Relaxed surfaces of Co2Al9 (P21/c)

Miller indices refer to the conventional cell with roughly a = 6.1 Å, b = 6.2 Å, c = 8.5 Å, beta = 95.2°. A slab's termination, or an adsorbate's site, needn't be the most stable one. Unless it was free, the lattice is the bulk crystal's, which may come from another functional.

A (111) slab (54 Al and 12 Co atoms), relaxed in r2SCAN:
66
Lattice="8.7527 0 0 -3.9106 9.7654 0 0 0 24.766" pbc="T T F"
Al 1.559 1.155 7.134
Al 3.092 3.389 7.267
Al 0.47 3.919 7.341
Al 1.19 6.505 7.471
Al -0.934 8.501 7.632
Al -1.377 5.806 7.82
Co 5.716 7.487 7.962
Al 4.336 1.113 8.183
Al 4.847 5.323 8.223
Al 6.987 0.456 8.274
Co 1.284 8.658 8.52
Al 6.572 3.151 8.574
Al 3.417 7.518 8.643
Co -0.052 2.036 8.675
Al -3.183 9.505 9.22
Co 4.282 3.257 9.335
Al 2.454 4.94 9.421
Al 2.119 2.092 9.721
Al -0.145 4.186 9.987
Al 0.474 6.865 10.072
Al -2.379 7.071 10.119
Al -0.463 9.349 10.203
Al 2.215 9.005 10.712
Al 7.91 1.397 10.841
Al 5.131 1.714 11.019
Al 5.732 4.441 10.96
Al 3.5 6.426 11.366
Co 1.37 5.244 11.607
Al 3.205 3.612 11.651
Al 4.838 8.754 11.902
Al 2.212 0.973 12.282
Co 5.689 6.47 12.334
Al 0.656 3.161 12.383
Al -1.299 8.044 12.383
Co 0.466 9.617 12.432
Al -0.899 5.348 12.484
Al 1.317 7.333 12.864
Al 6.861 2.709 13.115
Co -0.057 1.077 13.159
Al 2.655 9.661 13.4
Al 4.935 4.608 13.747
Al 4.334 1.881 13.806
Al 2.155 4.925 13.925
Al 3.94 7.082 14.054
Al -2.135 6.738 14.563
Al -0.219 9.016 14.648
Al -3.072 9.222 14.694
Al 1.458 2.136 14.779
Al -0.806 4.229 15.045
Al 7.612 1.382 15.345
Co 5.784 3.065 15.431
Al 0.585 6.582 15.546
Co 1.365 4.285 16.091
Al 2.738 8.569 16.123
Al 3.494 3.17 16.192
Co 4.871 7.429 16.246
Al 5.219 0.998 16.543
Al 3.078 5.866 16.492
Al 5.729 5.209 16.583
Co 0.439 8.6 16.804
Al 2.69 0.515 16.946
Al -1.664 7.586 17.134
Al -3.787 9.582 17.295
Al 0.843 2.402 17.425
Al 6.974 2.932 17.499
Al -0.246 5.167 17.632

A (110) slab (54 Al and 12 Co atoms), relaxed in r2SCAN with the first 24 atoms held:
66
Lattice="8.4731 0 0 -0.5468 8.7356 0 0 0 26.7628" pbc="T T F"
Al 3.927 1.241 11.019
Al 7.926 4.287 11.377
Al 3.452 7.333 11.735
Al 1.65 0.158 11.942
Al 1.792 2.978 11.912
Al 7.689 6.813 12.246
Al 6.029 2.622 12.262
Al 3.94 4.705 12.819
Co 5.245 0.408 12.924
Co 6.371 4.893 13.043
Al 7.676 0.629 13.116
Al 1.493 5.87 13.311
Al 3.69 2.063 13.561
Al 5.339 6.991 13.81
Al 8.177 3.496 14.005
Co 0.461 7.968 14.078
Co 2.135 3.717 14.197
Al 2.893 8.156 14.303
Al 1.351 1.503 14.859
Al 7.617 6.048 14.875
Al 5.587 1.147 15.209
Al 5.73 3.967 15.179
Al 3.38 5.528 15.386
Al 7.38 8.574 15.744
Al 0.167 0.13 7.135
Al 4.227 2.997 7.471
Al 1.286 7.039 7.709
Al 2.148 4.581 7.75
Al 8.238 2.513 7.995
Al 6.103 7.095 8.137
Al 4.568 0.475 8.497
Co 5.243 4.864 8.622
Co 6.937 0.618 8.741
Al 7.683 5.037 8.725
Al 2.122 1.584 8.858
Al 3.664 6.548 9.018
Al 5.952 2.738 9.493
Co 1.053 3.659 9.705
Al -0.31 7.958 9.735
Co 2.151 8.161 9.791
Al 3.502 3.884 10.046
Al 8.208 1.752 10.544
Al 1.368 5.945 10.473
Al 5.573 5.608 10.837
Al 5.712 8.434 10.824
Al 3.412 2.927 16.085
Al 1.021 4.433 16.307
Al 1.218 7.213 16.282
Al 5.513 6.863 16.542
Al 7.606 2.379 16.59
Al 3.818 0.251 16.922
Al 1.428 1.387 17.387
Co 4.706 4.742 17.417
Co 6.299 0.403 17.557
Al 7.004 4.658 17.961
Al 5.173 2.46 18.067
Al 3.176 6.393 18.076
Co 0.557 3.426 18.453
Al 7.727 7.962 18.48
Co 1.612 8.084 18.482
Al 2.851 3.765 18.638
Al 0.765 5.79 18.871
Al 7.623 1.734 19.165
Al 5.547 6.663 19.212
Al 3.803 8.701 19.437
Al 1.945 1.435 19.811

A (001) slab (36 Al and 8 Co atoms), relaxed in r2SCAN with the first 22 atoms held:
44
Lattice="6.144 0 0 0 6.2339 0 0 0 29.8606" pbc="T T F"
Al 4.096 3.828 11.23
Al 5.39 0 11.597
Al 2.989 1.194 11.62
Al 1.647 5.04 11.573
Al 0.54 2.405 11.963
Co 3.645 5.499 13.002
Al 5.754 4.426 13.534
Al 2.715 3.343 13.563
Al 1.544 0.226 13.85
Al 4.649 1.309 13.879
Co 0.614 2.382 14.411
Al 3.719 5.522 15.45
Al 2.611 1.923 15.84
Al 5.013 3.117 15.816
Al 1.27 4.311 15.793
Al 0.163 0.711 16.183
Co 3.268 3.852 17.222
Al 5.377 4.925 17.754
Al 2.338 6.008 17.782
Al 4.272 1.808 18.098
Al 1.167 2.891 18.07
Co 0.237 0.735 18.631
Al 4.692 5.789 7.233
Al 5.986 3.181 7.342
Al 2.083 4.463 7.333
Al 3.435 1.843 7.431
Al 0.965 0.75 7.796
Co 4.051 3.862 8.594
Al 0.017 4.872 9.389
Al 3.115 6.003 9.388
Al 5.057 1.804 9.603
Al 1.952 2.889 9.575
Co 1.008 0.733 10.229
Al 3.262 3.781 19.698
Al 0.928 5.089 19.96
Al 4.548 6.177 19.953
Al 2.239 1.232 20.052
Al 5.91 2.428 20.398
Co 2.862 5.534 21.468
Al 1.52 3.805 22.321
Al 4.467 4.018 22.268
Al 4.283 0.832 22.55
Al 1.287 0.637 22.576
Co 5.956 2.35 22.693

A (011) slab (54 Al and 12 Co atoms), relaxed in r2SCAN with the first 27 atoms held:
66
Lattice="6.144 0 0 0.7541 10.4922 0 0 0 28.6269" pbc="T T F"
Co 4.776 8.256 11.297
Al 2.298 2.025 11.392
Al 4.473 0.182 11.588
Al 1.294 4.838 12.024
Al 5.403 2.646 12.28
Al 0.741 8.466 12.477
Al 4.85 6.274 12.733
Al 0.917 0.437 13.169
Al 3.846 9.086 13.365
Co 1.368 2.855 13.46
Al 3.469 4.108 13.728
Al 3.366 1.433 13.939
Al 2.401 6.717 13.911
Al 0.364 4.775 14.583
Co 1.745 8.975 14.642
Al 5.767 2.162 14.886
Al 6.144 7.408 14.886
Co 4.399 5.841 15.13
Al 5.78 10.04 15.189
Al 2.024 2.89 15.832
Al 3.743 8.098 15.86
Al 1.921 0.215 16.043
Co 4.022 1.468 16.312
Al 2.298 5.729 16.406
Al 4.473 3.886 16.603
Al 1.294 8.542 17.039
Al 5.403 6.35 17.295
Al 1.242 1.292 7.232
Al 6.189 10.024 7.493
Al 5.02 2.522 7.733
Al 6.313 5.258 7.677
Al 1.716 7.343 8.124
Al 3.811 5.586 8.462
Co 2.092 9.706 8.508
Al 3.306 0.547 8.75
Al 2.495 3.124 8.81
Al 4.113 8.343 8.816
Co 1.751 5.276 9.6
Al 0.36 1.033 9.767
Al 6.207 3.655 9.844
Al 6.569 8.874 9.912
Co 4.402 2.153 10.145
Al 5.794 6.324 10.225
Al 2.804 9.66 10.83
Al 3.75 4.38 10.879
Al 2.701 6.988 10.997
Al 6.056 1.684 17.559
Al 4.905 10.036 17.789
Al 0.937 4.114 18.165
Al 3.072 2.322 18.357
Co 1.364 6.523 18.48
Al 3.416 7.851 18.695
Al 2.371 10.443 18.822
Al 3.439 5.167 18.908
Co 0.965 2.152 19.636
Al 6.439 8.393 19.584
Al 5.901 5.672 20.015
Co 4.406 9.531 20.077
Al 5.509 0.512 20.259
Al 5.006 3.147 20.389
Al 2.909 1.153 20.787
Al 2.22 3.697 20.886
Al 2.082 6.502 20.906
Al 2.363 9.15 21.144
Co 4.004 5.194 21.174
Al 4.49 7.519 21.32

A (11-1) slab (54 Al and 12 Co atoms), relaxed in r2SCAN with the first 24 atoms held:
66
Lattice="8.7527 0 0 -3.7835 9.2716 0 0 0 25.9696" pbc="T T F"
Al 4.44 1.812 10.993
Al -1.828 6.448 10.993
Al -3.602 9.111 11.406
Al -0.796 8.844 11.582
Al 2.988 4.606 11.694
Al 1.904 2.151 11.797
Al 0.793 6.431 11.843
Co 5.176 5.47 12.237
Al 3.447 7.226 12.647
Al 5.983 0.466 12.715
Al -0.678 2.209 12.752
Co 0.829 4.175 12.794
Co 3.738 1.261 13.176
Al 5.245 3.226 13.217
Al -1.416 4.969 13.255
Al -2.663 7.481 13.323
Co 4.36 9.237 13.732
Al -0.01 8.276 14.127
Al 2.663 3.284 14.173
Al 1.579 0.829 14.276
Al 1.58 5.863 14.388
Al 4.385 5.596 14.564
Al 0.127 3.624 14.976
Al 2.612 8.259 14.976
Al -0.105 1.281 7.295
Al 1.118 7.561 7.641
Al 6.196 0.56 7.707
Al 6.997 3.197 7.717
Al 3.704 7.021 7.656
Al 4.885 4.719 7.919
Co 0.525 3.43 8.424
Al -0.927 5.443 8.61
Al 3.731 0.423 8.807
Co 5.067 2.43 8.828
Al -2.276 8.057 8.889
Al 2.845 3.132 8.954
Co 4.291 8.819 9.117
Al 1.689 5.527 9.201
Al 1.008 1.363 9.492
Co -0.093 7.414 9.685
Al 7.056 1.598 10.034
Al 4.323 6.495 10.156
Al 2.15 8.292 10.232
Al 5.822 4.095 10.383
Al -0.087 3.849 10.635
Al 4.623 1.661 15.409
Al 7.456 1.38 15.557
Al 6.327 3.946 15.73
Al -1.331 6.44 15.678
Al 5.216 8.245 15.781
Co 0.887 7.246 16.269
Al -0.917 9.104 16.536
Co 5.299 5.967 16.757
Al 1.755 2.418 16.943
Al 3.054 6.495 16.957
Co -0.57 3.063 17.137
Al 0.804 5.016 17.24
Al 3.995 4.007 17.312
Al 1.693 9.166 17.413
Co 3.89 1.686 17.665
Al -0.315 0.841 18.04
Al 6.12 2.325 18.025
Al -1.767 4.955 18.085
Al -2.936 7.697 18.252
Al -0.314 7.255 18.359
Al 2.384 0.543 19.055

A (101) slab (54 Al and 12 Co atoms), relaxed in r2SCAN with the first 24 atoms held:
66
Lattice="6.2339 0 0 0 10.8999 0 0 0 27.8294" pbc="T T F"
Al 3.117 10.518 11.305
Al 1.194 4.662 11.839
Co 2.382 8.325 11.767
Al 0.226 7.303 12.132
Al 1.808 1.853 12.176
Al 3.828 3.658 12.45
Al 0.711 9.983 12.539
Al 4.925 0.888 12.813
Al 3.343 6.338 12.857
Al 4.311 8.979 13.149
Co 5.499 5.316 13.222
Al 0 3.123 13.684
Co 0.735 0.931 14.146
Al 1.923 8.167 14.218
Al 2.891 10.808 14.51
Al 1.309 5.359 14.554
Al 5.522 7.164 14.828
Al 2.405 2.588 14.918
Al 4.426 4.393 15.192
Al 6.008 9.844 15.236
Al 5.04 1.585 15.528
Co 3.852 8.822 15.6
Al 3.117 6.629 16.062
Co 2.382 4.437 16.524
Co 2.059 0.955 7.154
Al 1.371 9.377 7.202
Al 6.044 0.504 7.427
Al 1.013 2.98 7.717
Al 2.449 5.432 7.688
Al 3.695 7.736 7.806
Al 3.617 10.354 8.016
Al 3.926 2.129 8.093
Al 4.915 4.615 8.21
Co 5.554 9.183 8.462
Al 0.068 7.014 8.579
Co 0.749 4.858 9.266
Al 1.849 1.046 9.471
Al 2.845 3.796 9.902
Al 1.213 9.167 9.918
Al 5.493 0.15 10.101
Al 2.379 6.538 10.173
Al 5.987 2.823 10.331
Al 4.506 8.269 10.439
Co 3.829 1.808 10.792
Al 5.071 5.532 10.756
Al 1.18 0.728 16.63
Al 0.221 3.432 16.924
Al 1.724 8.866 16.927
Al 3.853 10.632 17.199
Al 0.724 6.122 17.27
Al 4.961 7.983 17.504
Al 3.427 2.494 17.555
Al 4.322 5.188 17.895
Co 5.533 1.41 18.098
Al 6.195 10.17 18.776
Co 0.661 7.99 18.932
Al 2.016 4.301 19.016
Al 1.407 1.619 19.239
Al 2.605 6.843 19.541
Al 2.524 9.447 19.536
Al 5.508 3.363 19.572
Al 3.92 0.745 19.776
Al 6.213 5.897 19.914
Co 4.005 5.088 20.218
Al 4.825 8.04 20.216
Al 3.2 3.013 20.982

A (10-2) slab (54 Al and 12 Co atoms), relaxed in r2SCAN:
66
Lattice="6.2339 0 0 0 14.2918 0 0 0 24.9043" pbc="T T F"
Al 3.636 1.272 7.378
Al 3.295 13.048 7.441
Al 5.897 6.069 7.521
Al 2.481 10.583 7.574
Al 0.419 3.454 7.703
Al 1.062 0.859 8.234
Al 4.137 4.164 8.162
Al 1.974 8.048 8.3
Al 5.035 11.28 8.365
Co 3.86 6.556 8.549
Co 5.293 13.905 8.508
Al 5.112 8.507 8.75
Al 1.88 5.307 8.922
Al 1.059 12.462 8.853
Co 2.398 2.741 8.975
Co 0.718 9.973 9.069
Al 4.648 1.776 9.539
Al 5.47 5.813 10.181
Al 2.701 10.6 10.22
Al 3.806 13.119 10.166
Al 0.476 3.358 10.357
Al 3.12 7.108 10.61
Al 0.017 14.23 10.639
Al 3.355 4.01 11.012
Al 0.677 8.411 11.011
Al 6.037 11.139 11.024
Al 2.419 1.281 11.059
Al 1.272 5.716 11.957
Al 4.354 9.085 11.982
Al 1.858 12.88 11.967
Al 5.065 1.969 12.116
Co 3.875 11.517 12.087
Co 5.495 4.38 12.175
Co 2.378 7.724 12.729
Co 0.758 0.587 12.817
Al 1.948 10.136 12.789
Al 1.237 3.02 12.922
Al 4.389 6.388 12.948
Al 4.975 13.516 12.937
Al 5.536 10.824 13.845
Al 2.921 0.966 13.88
Al 3.794 3.693 13.894
Al 0.238 8.094 13.892
Al 0.003 4.996 14.294
Al 3.134 12.166 14.265
Al 3.593 8.746 14.547
Al 5.818 1.504 14.684
Al 2.353 6.291 14.724
Al 0.689 13.277 14.738
Al 1.531 10.328 15.366
Co 3.835 2.131 15.835
Co 5.515 9.363 15.929
Al 4.997 6.797 15.982
Al 4.176 13.934 16.051
Al 1.995 3.597 16.154
Co 0.743 5.548 16.355
Co 2.176 12.492 16.396
Al 1.918 0.824 16.539
Al 5.091 4.057 16.604
Al 1.02 7.94 16.743
Al 4.179 11.245 16.67
Al 3.536 8.65 17.202
Al 5.598 1.521 17.33
Al 2.78 6.035 17.383
Al 0.519 10.833 17.526
Al 0.178 13.348 17.463

A (102) slab (72 Al and 16 Co atoms), relaxed in r2SCAN with the first 34 atoms held:
88
Lattice="6.2339 0 0 0 15.5345 0 0 0 27.1427" pbc="T T F"
Al 3.828 0.947 11.161
Al 5.522 8.714 11.161
Co 2.382 5.598 11.941
Co 0.735 13.366 11.941
Al 0.226 4.513 11.975
Al 2.891 12.281 11.975
Al 0 0.06 12.172
Al 3.117 7.827 12.172
Co 5.499 2.289 12.404
Al 3.343 3.374 12.37
Co 3.852 10.056 12.404
Al 6.008 11.141 12.37
Al 0.711 6.94 13.183
Al 2.405 14.707 13.183
Al 4.311 5.798 13.457
Al 5.04 13.565 13.457
Al 1.309 1.922 13.686
Al 1.808 9.689 13.686
Al 4.426 0.807 13.997
Al 4.925 8.574 13.997
Al 1.923 4.698 14.226
Al 1.194 12.465 14.226
Al 5.522 3.556 14.499
Al 3.828 11.323 14.499
Co 2.382 0.44 15.278
Al 2.891 7.122 15.313
Co 0.735 8.207 15.278
Al 0.226 14.89 15.313
Al 3.117 2.669 15.51
Al 0 10.436 15.51
Co 3.852 4.898 15.742
Al 6.008 5.983 15.708
Co 5.499 12.665 15.742
Al 3.343 13.75 15.708
Al 2.203 4.203 7.198
Al 0.914 11.97 7.198
Al 4.787 3.369 7.49
Al 4.564 11.136 7.49
Al 1.381 7.253 7.657
Al 1.736 15.02 7.657
Al 3.79 6.164 8.017
Al 5.56 13.931 8.017
Al 2.779 1.835 8.53
Al 0.338 9.603 8.53
Co 0.663 3.044 8.591
Co 2.454 10.812 8.591
Al 5.789 0.936 8.677
Al 3.562 8.704 8.677
Al 0.009 5.226 8.766
Al 3.108 12.994 8.766
Co 5.606 7.439 8.997
Co 3.745 15.206 8.997
Al 2.408 4.331 9.889
Al 0.709 12.098 9.889
Al 5.03 3.246 10.175
Al 4.321 11.013 10.175
Al 1.358 7.06 10.355
Al 1.759 14.827 10.355
Al 4.518 6.018 10.716
Al 4.833 13.785 10.716
Al 1.131 2.032 10.805
Al 1.986 9.799 10.805
Al 0.734 1.75 16.515
Al 2.383 9.518 16.515
Al 4.259 0.658 16.851
Al 5.092 8.425 16.851
Al 1.673 4.5 16.983
Al 1.444 12.267 16.983
Al 5.046 3.537 17.239
Al 4.305 11.304 17.239
Al 1.145 7.166 17.608
Al 1.972 14.933 17.608
Al 3.836 6.064 17.894
Al 5.515 13.831 17.894
Co 0.625 2.996 18.654
Co 2.492 10.763 18.654
Al 6.148 0.649 18.883
Al 3.203 8.417 18.883
Co 5.409 7.529 19.003
Co 3.942 15.296 19.003
Al 2.44 1.552 19.12
Al 6.219 5.242 19.146
Al 0.677 9.32 19.12
Al 3.132 13.009 19.146
Al 2.585 4.118 19.475
Al 0.532 11.885 19.475
Al 4.754 2.563 19.751
Al 4.597 10.33 19.751

A (11-1) slab (108 Al and 24 Co atoms), relaxed in r2SCAN:
132
Lattice="10.5193 0 0 2.2498 15.4291 0 0 0 25.9696" pbc="T T F"
Al 5.337 0.535 6.885
Al 7.49 8.368 7.419
Al 7.062 2.613 7.589
Al 3.061 10.224 7.642
Al 7.921 0.117 7.747
Al 3.807 7.687 7.679
Al 5.681 10.201 7.687
Al 8.395 10.779 7.712
Al 9.781 2.366 7.872
Al 1.985 2.802 7.932
Al 2.438 5.468 7.916
Al 8.557 13.435 7.922
Co 3.602 1.177 8.31
Al 10.441 6.607 8.443
Co 9.658 8.828 8.424
Al 4.442 3.41 8.491
Al 10.804 11.008 8.572
Al 1.516 0.179 8.693
Al 4.393 12.307 8.75
Co 10.922 4.335 8.778
Al 8.524 4.567 8.812
Co 6.775 12.092 8.824
Al 6.035 5.815 8.942
Al 6.203 14.401 8.995
Co 5.676 8.084 9.131
Al 2.038 13.587 9.08
Co 9.713 0.405 9.221
Al 1.52 8.711 9.165
Al 5.738 1.166 9.429
Al 8.148 7.397 9.616
Co 6.501 3.6 9.714
Co 2.378 11.292 9.666
Al 7.032 9.945 9.998
Al 0.438 2.335 10.243
Al 3.632 6.961 10.198
Al 4.211 9.73 10.208
Al 10.052 14.644 10.199
Al 8.26 2.017 10.283
Al 2.199 4.477 10.404
Al 8.603 12.22 10.364
Al 3.307 1.893 10.552
Al 9.758 9.555 10.645
Al 4.747 4.552 10.981
Al 10.136 4.891 10.952
Al 11.148 12.23 10.965
Al 5.98 12.403 10.969
Al 6.259 7.613 11.43
Al 2.294 15.253 11.378
Al 7.426 4.931 11.555
Al 3.28 12.572 11.563
Al 7.759 14.971 11.635
Al 1.339 7.256 11.736
Al 5.027 14.782 11.678
Al 1.948 10 11.789
Al 6.074 2.344 11.881
Al 9.168 7.112 12.013
Co 9.541 13.419 12.246
Co 3.131 5.726 12.263
Al 8.02 0.375 12.676
Al 1.646 1.638 12.748
Al 9.616 2.718 12.664
Al 3.831 8.082 12.714
Al 5.431 10.385 12.675
Co 4.085 1.225 12.768
Co 10.474 8.966 12.827
Al 7.992 9.421 12.75
Co 5.108 12.719 13.143
Al 1.167 4.619 13.222
Co 9.248 5.032 13.202
Al 7.59 12.265 13.219
Al 3.717 3.539 13.305
Al 5.313 5.882 13.294
Al 10.152 11.301 13.295
Al 11.751 13.604 13.255
Co 10.202 0.531 13.706
Co 6.041 8.267 13.724
Al 6.415 14.574 13.957
Al 7.258 3.913 14.089
Al 3.115 11.686 14.181
Al 3.724 14.43 14.234
Al 7.823 6.715 14.335
Al 10.556 6.904 14.292
Al 5.907 1.325 14.415
Al 1.784 9.114 14.406
Al 9.324 14.073 14.54
Al 2.769 6.433 14.592
Al 3.197 1.365 15.017
Al 8.586 1.705 14.988
Al 9.602 9.283 15
Al 4.435 9.455 15.004
Al 5.825 12.131 15.325
Al 10.025 4.363 15.418
Al 0.615 1.78 15.566
Al 6.979 9.466 15.606
Al 2.375 3.922 15.727
Al 5.072 4.239 15.686
Al 5.53 7.042 15.771
Al 11.371 11.956 15.761
Al 11.951 14.724 15.771
Al 8.55 11.741 15.971
Co 6.832 2.657 16.256
Co 2.685 10.394 16.304
Al 7.435 14.289 16.353
Al 7.594 5.091 16.541
Co 3.619 5.851 16.748
Al 3.543 12.975 16.805
Co 9.907 13.602 16.838
Al 3.025 8.099 16.889
Al 7.297 0.442 17.028
Al 9.38 7.285 16.974
Co 8.808 9.594 17.146
Al 4.809 1.689 17.158
Co 2.411 1.922 17.192
Al 11.19 9.379 17.22
Al 1.297 6.078 17.276
Al 4.779 10.677 17.398
Al 8.891 2.847 17.479
Co 5.924 12.858 17.546
Al 5.142 15.079 17.527
Co 9.73 5.08 17.66
Al 0.828 3.455 18.038
Al 7.025 8.251 18.048
Al 0.375 0.788 18.054
Al 3.552 3.891 18.097
Al 5.412 6.14 18.223
Al 7.188 10.907 18.258
Al 2.003 11.461 18.328
Al 9.902 11.484 18.282
Al 11.776 13.999 18.29
Al 6.27 3.643 18.38
Al 8.093 13.318 18.55
Al 7.995 5.722 19.085

A (101) slab (108 Al and 24 Co atoms), relaxed in r2SCAN:
132
Lattice="10.8999 0 0 0 12.4678 0 0 0 28.2913" pbc="T T F"
Al 0.052 12.233 7.11
Co 8.308 5.233 7.601
Al 4.879 10.726 7.624
Co 8.774 11.678 7.623
Al 7.849 2.923 7.837
Al 5.94 4.575 7.818
Al 6.848 7.026 7.883
Al 7.382 9.863 7.864
Al 2.302 11.385 7.966
Al 1.872 5.535 8.156
Al 6.762 0.279 8.341
Al 10.289 4.022 8.265
Al 4.234 6.737 8.343
Al 10.164 9.926 8.271
Al 4.177 0.738 8.373
Al 9.431 7.107 8.583
Al 1.376 1.614 8.656
Al 1.048 7.973 8.706
Al 9.462 1.112 8.826
Co 5.59 8.705 8.857
Co 5.731 2.423 8.954
Al 3.556 3.29 8.966
Al 3.396 9.238 9.251
Co 1.358 3.811 9.716
Co 1.292 10.059 9.795
Al 8.325 5.024 9.895
Al 8.507 11.283 9.95
Al 0.232 5.895 10.35
Al 5.681 10.667 10.264
Al 0.28 12.162 10.274
Al 7.54 8.578 10.379
Al 5.622 4.25 10.503
Al 7.584 2.37 10.55
Al 3.019 11.753 10.611
Al 3.011 5.497 10.659
Al 10.239 2.883 10.847
Al 4.794 7.644 10.926
Al 10.179 9.095 10.918
Al 4.795 1.447 10.958
Al 2.065 1.963 11.224
Co 9.165 6.931 11.235
Co 9.237 0.72 11.31
Al 1.983 8.162 11.269
Al 7.002 0.018 11.758
Al 6.996 6.25 11.842
Co 4.821 11.745 12.249
Al 1.166 4.281 12.301
Co 4.81 5.542 12.282
Al 1.144 10.534 12.298
Al 9.253 4.884 12.576
Al 3.784 9.616 12.625
Al 9.254 11.152 12.626
Al 3.806 3.378 12.661
Al 0.176 0.718 12.911
Al 0.127 6.943 12.915
Al 6.498 3.813 13.036
Al 6.491 10.05 12.954
Al 8.314 8.051 13.229
Al 2.83 0.211 13.337
Al 8.317 1.769 13.287
Al 2.812 6.47 13.346
Al 5.471 1.183 13.608
Al 5.446 7.459 13.626
Co 1.803 2.382 13.69
Co 1.804 8.629 13.695
Al 10.518 3.117 14.146
Al 10.518 9.351 14.146
Co 8.332 3.852 14.601
Co 8.331 10.073 14.596
Al 4.664 5.051 14.683
Al 4.689 11.242 14.666
Al 7.323 12.232 14.945
Al 1.818 4.465 15.004
Al 7.305 6.023 14.955
Al 1.821 10.65 15.062
Al 3.637 2.421 15.255
Al 3.645 8.652 15.337
Al 9.96 5.516 15.38
Al 10.008 11.759 15.377
Al 6.329 2.855 15.63
Al 0.882 1.35 15.715
Al 0.882 7.549 15.666
Al 6.351 9.086 15.667
Co 5.325 0.692 16.009
Al 8.969 1.953 15.99
Co 5.314 6.956 16.042
Al 8.991 8.167 15.994
Al 3.139 12.452 16.45
Al 3.133 6.216 16.533
Co 0.898 5.514 16.981
Al 8.152 10.54 17.022
Al 8.07 4.271 17.068
Co 0.97 11.77 17.057
Al 5.34 4.787 17.333
Al 10.796 3.351 17.444
Al 10.857 9.606 17.374
Al 5.342 11.058 17.365
Al 7.124 0.737 17.632
Al 2.551 3.864 17.741
Al 7.116 6.948 17.68
Al 4.513 1.984 17.788
Al 9.904 0.339 17.942
Al 2.595 10.124 17.913
Al 9.855 6.54 18.017
Al 4.454 8.034 18.027
Al 1.628 7.418 18.341
Al 1.81 1.21 18.397
Co 8.843 8.643 18.497
Co 8.777 2.423 18.575
Al 6.739 9.464 19.041
Al 6.579 2.944 19.325
Co 4.405 3.811 19.338
Co 4.545 9.997 19.435
Al 0.673 5.122 19.466
Al 8.759 4.62 19.635
Al 9.087 10.729 19.586
Al 0.704 11.594 19.708
Al 5.958 5.496 19.918
Al 5.901 11.964 19.948
Al 10.746 2.212 20.027
Al 3.373 5.955 19.95
Al 10.871 8.776 20.02
Al 8.263 0.699 20.135
Al 7.833 7.317 20.326
Al 2.753 8.838 20.427
Al 3.287 11.676 20.408
Al 4.195 1.659 20.473
Al 2.287 3.311 20.455
Co 1.828 1.001 20.691
Co 1.362 7.024 20.668
Al 5.256 7.976 20.667
Al 10.083 6.469 21.182
